Relaxed surfaces of TiMgZr2N4 (R-3m)

Miller indices refer to the conventional cell with roughly a = 3.1 Å, c = 30.5 Å. A slab's termination, or an adsorbate's site, needn't be the most stable one. Unless it was free, the lattice is the bulk crystal's, which may come from another functional.

A (01-18) slab (5 Mg, 20 N, 5 Ti and 10 Zr atoms), relaxed in r2SCAN:
40
Lattice="3.1741 0 0 0 12.5462 0 0 0 24.008" pbc="T T F"
N 0 2.987 7.475
N 0 12.404 7.527
Zr 1.587 1.53 7.565
Mg 1.587 4.587 7.581
N 0 6.309 7.585
Zr 1.587 7.852 7.639
N 0 9.423 7.552
Ti 1.587 10.875 7.743
N 1.587 1.455 9.671
N 1.587 10.839 9.733
Mg 0 3.05 9.785
N 1.587 4.669 9.794
Zr 0 6.163 9.784
N 1.587 7.816 9.772
Ti 0 9.366 9.811
Zr 0 12.436 9.788
Mg 1.587 1.455 12.004
N 0 3.036 12.005
N 0 6.239 12.015
Ti 1.587 7.728 12.004
N 0 9.217 11.993
Zr 1.587 10.845 11.951
N 0 12.42 12.003
Zr 1.587 4.61 12.057
Zr 0 3.02 14.22
Ti 0 6.09 14.197
N 1.587 7.64 14.236
Zr 0 9.292 14.224
N 1.587 10.786 14.214
Mg 0 12.406 14.223
N 1.587 1.455 14.337
N 1.587 4.616 14.275
Ti 1.587 4.581 16.265
Zr 1.587 1.379 16.443
Zr 1.587 7.604 16.369
N 0 9.146 16.423
Mg 1.587 10.869 16.427
N 0 3.052 16.481
N 0 6.033 16.456
N 0 12.469 16.533

A (0 1 -1 11) slab (12 Mg, 48 N, 12 Ti and 24 Zr atoms), relaxed in r2SCAN:
96
Lattice="3.1741 0 0 0 28.654 0 0 0 26.7215" pbc="T T F"
Mg 0 11.098 7.499
N 1.587 12.552 7.794
N 0 27.039 7.824
Zr 1.587 28.344 8.049
Zr 0 14.072 8.125
N 0 1.322 8.28
N 1.587 15.607 8.286
Ti 1.587 2.667 8.676
N 0 4.18 8.708
Ti 0 16.996 8.699
N 1.587 18.518 8.722
Zr 1.587 5.828 8.998
Zr 0 20.143 9.027
N 0 7.25 9.144
N 1.587 21.582 9.175
Mg 1.587 8.81 9.427
Mg 0 23.101 9.516
N 0 10.503 9.647
N 1.587 24.748 9.744
Zr 0 26.199 9.688
Zr 1.587 12.032 9.975
N 0 13.654 10.211
N 1.587 27.906 10.155
Ti 0 0.803 10.468
Ti 1.587 15.175 10.493
N 1.587 2.281 10.62
N 0 16.624 10.675
Zr 0 3.86 10.944
Zr 1.587 18.187 10.959
N 1.587 5.416 11.066
N 0 19.744 11.101
Mg 0 6.994 11.398
Mg 1.587 21.321 11.448
N 1.587 8.585 11.657
N 0 22.912 11.714
Zr 0 10.093 11.887
Zr 1.587 24.441 11.923
N 0 26.022 12.134
N 1.587 11.679 12.19
Ti 1.587 27.509 12.284
Ti 0 13.156 12.419
N 0 0.302 12.568
N 1.587 14.661 12.622
Zr 1.587 1.913 12.824
Zr 0 16.276 12.865
N 0 3.475 13.099
N 1.587 17.811 13.146
Mg 1.587 5.048 13.348
Mg 0 19.384 13.373
N 0 6.621 13.575
N 1.587 20.957 13.623
Zr 1.587 8.157 13.856
Zr 0 22.519 13.898
N 0 9.771 14.1
N 1.587 24.13 14.153
Ti 1.587 11.276 14.302
Ti 0 25.577 14.438
N 0 12.753 14.531
N 1.587 27.064 14.588
Zr 1.587 14.339 14.835
Zr 0 28.646 14.798
N 1.587 1.52 15.008
N 0 15.847 15.064
Mg 0 3.111 15.273
Mg 1.587 17.438 15.324
N 1.587 4.688 15.621
N 0 19.016 15.656
Zr 0 6.245 15.763
Zr 1.587 20.572 15.778
N 1.587 7.808 16.046
N 0 22.151 16.101
Ti 0 9.258 16.228
Ti 1.587 23.629 16.253
N 1.587 10.778 16.51
N 0 25.18 16.566
Zr 0 12.4 16.746
Zr 1.587 26.887 17.034
N 0 28.338 16.978
N 1.587 13.929 17.075
Mg 1.587 1.331 17.205
Mg 0 15.622 17.294
N 0 2.85 17.547
N 1.587 17.182 17.577
Zr 1.587 4.289 17.695
Zr 0 18.604 17.724
N 0 5.914 18
Ti 1.587 7.436 18.023
N 1.587 20.252 18.013
Ti 0 21.765 18.046
N 0 8.825 18.436
N 1.587 23.111 18.441
Zr 1.587 10.36 18.596
Zr 0 24.743 18.672
N 0 11.88 18.927
N 1.587 26.047 18.897
Mg 1.587 13.334 19.222
